Relaxed point defects in TeSr6CaAl4O12 (P4/mmm)

Each is one defect in a periodic cell, named by the atoms that it adds and removes. Nearby atoms may have rearranged, and its site needn't be the most stable one. Unless it was free, the lattice is the bulk crystal's, which may come from another functional.

One interstitial H atom (Al20Ca5HO60Sr30Te5, charge +1), loosely relaxed in r2SCAN:
121
Lattice="-7.5374 3.7687 0 -3.7687 -7.5374 0 3.7687 0 23.6383" pbc="T T T"
H -7.55 -1.873 0
Te -7.55 0.08 0.002
Te -7.525 3.714 0
Sr -5.641 -5.66 2.03
Sr -9.451 -1.884 2.036
Sr -5.635 -1.877 2.036
Sr -1.91 -1.867 2.028
Sr -5.663 1.885 2.055
O -7.544 -1.88 3.635
O -3.774 -5.653 3.669
O -9.428 -3.765 3.667
O -5.656 -3.763 3.659
O -1.896 -3.766 3.658
O -3.777 -1.877 3.67
O -5.661 0.004 3.669
O -1.891 0.004 3.672
O -7.551 1.885 3.665
O -3.772 1.892 3.664
Al -7.54 -3.763 4.024
Al -3.775 -3.765 4.029
Al -7.549 0.002 4.023
Al -3.774 0.009 4.03
Al -0.008 -0.001 4.032
Sr -5.658 -5.648 5.654
Sr -9.429 -1.883 5.653
Sr -5.658 -1.878 5.655
Sr -1.892 -1.883 5.654
Sr -5.659 1.889 5.657
O -7.54 -3.756 5.812
O -3.775 -3.765 5.817
O -7.547 -0.006 5.811
O -3.776 0.008 5.819
O -0.006 -0.001 5.82
O -1.89 -5.65 8.113
O -5.657 -5.649 8.114
O -5.657 -1.881 8.114
O -1.889 -1.883 8.113
O -5.657 1.888 8.113
Sr -7.542 -3.764 8.334
Sr -3.774 -3.765 8.335
Sr -7.543 0.002 8.333
Sr -3.773 0.003 8.335
Sr -0.006 0.002 8.335
Al -1.889 -5.651 9.912
Al -5.657 -5.65 9.913
Al -5.658 -1.881 9.912
Al -1.888 -1.882 9.912
Al -5.658 1.887 9.911
O -3.773 -5.65 10.267
O -9.427 -3.766 10.267
O -5.658 -3.766 10.267
O -1.888 -3.766 10.267
O -7.542 -1.882 10.265
O -3.773 -1.882 10.267
O -0.005 -1.882 10.265
O -5.658 0.003 10.266
O -1.889 0.003 10.267
O -3.773 1.888 10.266
Ca -7.542 -3.766 11.819
Ca -3.773 -3.766 11.819
Ca -0.004 -3.767 11.819
Ca -3.773 0.002 11.819
Ca -0.004 0.002 11.819
O -3.773 -5.651 13.372
O -5.658 -3.767 13.371
O -1.889 -3.767 13.371
O -7.542 -1.882 13.372
O -3.773 -1.882 13.373
O -0.004 -1.882 13.37
O -5.657 0.001 13.371
O -1.888 0.002 13.371
O 1.88 0.002 13.371
O -3.773 1.885 13.371
Al -1.888 -5.651 13.725
Al -5.658 -1.883 13.727
Al -1.888 -1.882 13.725
Al -5.657 1.885 13.725
Al -1.889 1.886 13.726
Sr -7.543 -3.767 15.303
Sr -3.772 -3.765 15.304
Sr -0.005 -3.766 15.303
Sr -3.774 0.001 15.305
Sr -0.004 0.002 15.303
O -1.889 -5.651 15.524
O -5.659 -1.883 15.526
O -1.888 -1.881 15.524
O -5.658 1.885 15.524
O -1.89 1.887 15.524
O -7.543 -3.77 17.819
O -3.77 -3.757 17.826
O -0.007 -3.765 17.822
O -3.779 -0.006 17.827
O -0.008 0.008 17.82
Sr -1.89 -5.649 17.985
Sr -5.66 -1.884 17.986
Sr -1.891 -1.879 17.983
Sr 1.877 -1.883 17.983
Sr -1.891 1.888 17.981
Al -7.546 -3.771 19.607
Al -3.772 -3.764 19.615
Al -0.007 -3.765 19.611
Al -3.78 0.002 19.616
Al -0.006 0.009 19.608
O -0.005 -5.654 19.97
O -3.771 -5.646 19.975
O -5.66 -3.766 19.971
O -1.888 -3.764 19.98
O -3.776 -1.881 20.004
O -0.009 -1.877 19.969
O -5.665 0.003 19.981
O -1.892 0.004 19.97
O 1.877 0.003 19.966
O -3.782 1.885 19.974
Sr -1.873 -5.662 21.61
Sr -5.683 -1.885 21.603
Sr -1.867 -1.877 21.602
Sr 1.859 -1.866 21.611
Sr -1.895 1.886 21.584
Te -3.778 -3.836 23.634
Te -0.004 -3.765 23.634
Te -0.024 0.055 23.636

One interstitial H atom (Al20Ca5HO60Sr30Te5, charge -1), loosely relaxed in r2SCAN:
121
Lattice="-7.5374 3.7687 0 -3.7687 -7.5374 0 3.7687 0 23.6383" pbc="T T T"
Te -7.533 -3.78 -0.002
Te -3.769 -3.778 -0.002
Te -3.764 -0.001 0.004
Te -7.54 3.758 -0.001
Sr -5.654 -5.655 1.988
Sr -9.423 -1.89 1.991
Sr -5.655 -1.894 1.989
Sr -1.883 -1.891 1.988
Sr -5.656 1.877 1.987
O -3.77 -5.659 3.646
O -9.424 -3.775 3.647
O -1.884 -3.775 3.647
O -7.539 -1.892 3.646
O -3.768 -1.893 3.646
O -5.656 -0.007 3.647
O -1.884 -0.005 3.647
O -3.772 1.879 3.646
O -5.654 -3.776 3.655
O -7.538 1.878 3.652
Al -7.543 -3.772 4.005
Al -3.766 -3.778 4.005
Al -7.542 -0.01 4.004
Al -3.77 -0.006 3.997
Al 0.002 -0.002 4.005
Sr -5.658 -5.656 5.632
Sr -5.65 -1.893 5.631
Sr -1.882 -1.886 5.631
Sr -5.657 1.874 5.632
Sr -9.423 -1.89 5.657
O -7.546 -3.771 5.799
O -3.762 -3.78 5.799
O -7.543 -0.014 5.799
O -3.77 -0.006 5.789
O 0.004 0.002 5.799
O -5.685 -5.66 8.087
O -5.623 -1.89 8.087
O -1.886 -1.86 8.087
O -5.652 1.849 8.087
O -1.885 -5.658 8.168
Sr -7.555 -3.757 8.345
Sr -3.754 -3.793 8.346
Sr -7.555 -0.022 8.344
Sr -3.77 -0.006 8.317
Sr 0.017 0.011 8.346
Al -5.668 -5.656 9.894
Al -5.638 -1.893 9.894
Al -1.882 -1.875 9.894
Al -5.656 1.864 9.894
Al -1.885 -5.658 10.043
O -3.822 -5.663 10.216
O -9.418 -3.827 10.215
O -1.889 -3.721 10.215
O -7.485 -1.885 10.215
O -5.654 -3.774 10.255
O -3.774 -1.885 10.258
O 0 -1.89 10.253
O -5.649 -0.001 10.258
O -1.89 -0.01 10.259
O -3.765 1.874 10.258
H -1.884 -5.66 11.819
Ca -3.736 -3.816 11.819
Ca -0.042 -3.808 11.819
Ca -7.572 -3.734 11.819
Ca -3.769 -0.005 11.819
Ca 0.04 0.029 11.819
O -3.824 -5.663 13.422
O -5.655 -3.775 13.383
O -1.89 -3.722 13.423
O -7.486 -1.886 13.422
O -3.774 -1.886 13.38
O -0.001 -1.89 13.385
O 1.887 -0.059 13.423
O -5.649 -0.002 13.379
O -1.89 -0.011 13.38
O -3.765 1.874 13.381
Al -1.886 -5.659 13.595
Al -5.64 -1.894 13.744
Al -1.882 -1.876 13.745
Al -5.657 1.863 13.743
Al -1.901 1.881 13.743
Sr -7.555 -3.757 15.293
Sr -3.754 -3.792 15.291
Sr -0.018 -3.791 15.293
Sr -3.77 -0.007 15.321
Sr 0.016 0.011 15.293
O -1.886 -5.659 15.47
O -5.624 -1.89 15.551
O -1.887 -1.861 15.552
O -5.653 1.848 15.551
O -1.916 1.877 15.55
O -7.547 -3.77 17.839
O -3.763 -3.78 17.838
O -0.007 -3.782 17.839
O -3.77 -0.006 17.848
O 0.003 0.002 17.839
Sr -1.886 -5.659 17.98
Sr -5.651 -1.894 18.006
Sr -1.883 -1.886 18.007
Sr 1.879 -1.894 18.006
Sr -1.891 1.882 18.006
Al -7.544 -3.772 19.633
Al -3.767 -3.778 19.633
Al -0.005 -3.778 19.633
Al -3.771 -0.006 19.639
Al 0 -0.002 19.633
O -3.771 -5.658 19.992
O -0.003 -5.66 19.991
O -5.655 -3.774 19.984
O -1.886 -3.776 19.991
O -3.77 -1.892 19.99
O -0.002 -1.89 19.985
O -5.657 -0.007 19.989
O -1.885 -0.004 19.99
O 1.881 -0.007 19.991
O -3.772 1.88 19.992
Sr -1.887 -5.66 21.647
Sr -5.654 -1.89 21.648
Sr -1.884 -1.891 21.646
Sr -1.886 1.881 21.649
Sr 1.88 -1.892 21.65
Te -3.78 0.002 23.635

One interstitial H atom (Al20Ca5HO60Sr30Te5, atomic moments summing to 0.4 μB), loosely relaxed in r2SCAN:
121
Lattice="-7.5374 3.7687 0 -3.7687 -7.5374 0 3.7687 0 23.6383" pbc="T T T"
Te -3.774 -3.768 -0.002
H -7.544 -1.878 0
Te -3.789 0.046 0.001
Te -7.548 0.09 0.001
Sr -5.641 -5.657 2.021
Sr -9.443 -1.884 2.027
Sr -5.644 -1.877 2.027
Sr -1.907 -1.873 2.02
Sr -5.659 1.887 2.044
O -3.772 -5.653 3.692
O -9.428 -3.766 3.692
O -5.654 -3.764 3.682
O -1.895 -3.766 3.682
O -7.543 -1.881 3.675
O -3.776 -1.878 3.692
O -5.658 0.004 3.693
O -1.89 0.003 3.688
O -7.548 1.886 3.692
O -3.77 1.89 3.692
Al -7.539 -3.764 4.028
Al -3.774 -3.765 4.033
Al -7.547 0.003 4.028
Al -3.773 0.008 4.035
Al -0.007 -0.001 4.035
Sr -5.658 -5.648 5.632
Sr -9.427 -1.883 5.632
Sr -5.659 -1.878 5.631
Sr -1.89 -1.882 5.633
Sr -5.658 1.888 5.635
O -7.539 -3.76 5.829
O -3.775 -3.764 5.832
O -7.547 -0.002 5.828
O -3.772 0.006 5.834
O -0.007 0.002 5.833
O -5.658 -5.649 8.118
O -1.89 -5.65 8.118
O -5.658 -1.881 8.118
O -1.889 -1.882 8.118
O -5.658 1.889 8.118
Sr -7.543 -3.765 8.321
Sr -3.774 -3.765 8.321
Sr -7.543 0.002 8.32
Sr -3.773 0.003 8.323
Sr -0.006 0.003 8.321
Al -5.658 -5.649 9.913
Al -1.89 -5.65 9.913
Al -5.659 -1.881 9.913
Al -1.889 -1.881 9.913
Al -5.658 1.888 9.913
O -3.774 -5.65 10.269
O -9.428 -3.765 10.269
O -5.659 -3.765 10.269
O -1.89 -3.766 10.27
O -7.543 -1.881 10.268
O -3.774 -1.881 10.269
O -0.005 -1.881 10.268
O -5.658 0.003 10.269
O -1.89 0.004 10.269
O -3.774 1.888 10.269
Ca -7.543 -3.766 11.818
Ca -3.774 -3.766 11.819
Ca -0.005 -3.766 11.819
Ca -3.774 0.003 11.819
Ca -0.005 0.003 11.819
O -3.774 -5.651 13.369
O -5.659 -3.766 13.368
O -1.89 -3.766 13.368
O -7.543 -1.882 13.369
O -3.775 -1.882 13.369
O -0.006 -1.882 13.368
O -5.659 0.002 13.368
O -1.89 0.002 13.368
O 1.879 0.002 13.368
O -3.774 1.886 13.368
Al -1.89 -5.651 13.726
Al -5.659 -1.882 13.726
Al -1.89 -1.882 13.725
Al -5.659 1.886 13.724
Al -1.89 1.887 13.725
Sr -7.544 -3.767 15.316
Sr -3.774 -3.766 15.317
Sr -0.006 -3.766 15.316
Sr -3.775 0.002 15.317
Sr -0.005 0.002 15.316
O -1.891 -5.651 15.52
O -5.659 -1.883 15.52
O -1.89 -1.881 15.519
O -5.659 1.886 15.519
O -1.89 1.887 15.519
O -7.546 -3.769 17.805
O -3.771 -3.761 17.81
O -0.007 -3.765 17.807
O -3.779 -0.003 17.81
O -0.004 0.005 17.805
Sr -1.89 -5.65 18.006
Sr -5.659 -1.884 18.007
Sr -1.891 -1.88 18.006
Sr 1.877 -1.883 18.005
Sr -1.891 1.887 18.003
Al -7.546 -3.77 19.603
Al -3.772 -3.766 19.61
Al -0.007 -3.766 19.605
Al -3.779 0.002 19.611
Al -0.005 0.007 19.603
O -0.005 -5.654 19.947
O -3.771 -5.649 19.947
O -5.661 -3.767 19.947
O -0.009 -1.878 19.947
O -1.89 0.004 19.946
O -3.78 1.886 19.947
O -1.886 -3.765 19.957
O -3.776 -1.882 19.964
O -5.665 0.003 19.957
O 1.877 0.002 19.952
Sr -1.874 -5.659 21.619
Sr -5.675 -1.884 21.611
Sr -1.877 -1.877 21.612
Sr 1.861 -1.874 21.62
Sr -1.891 1.887 21.595
Te -3.776 -3.847 23.634
Te -3.76 3.728 23.635
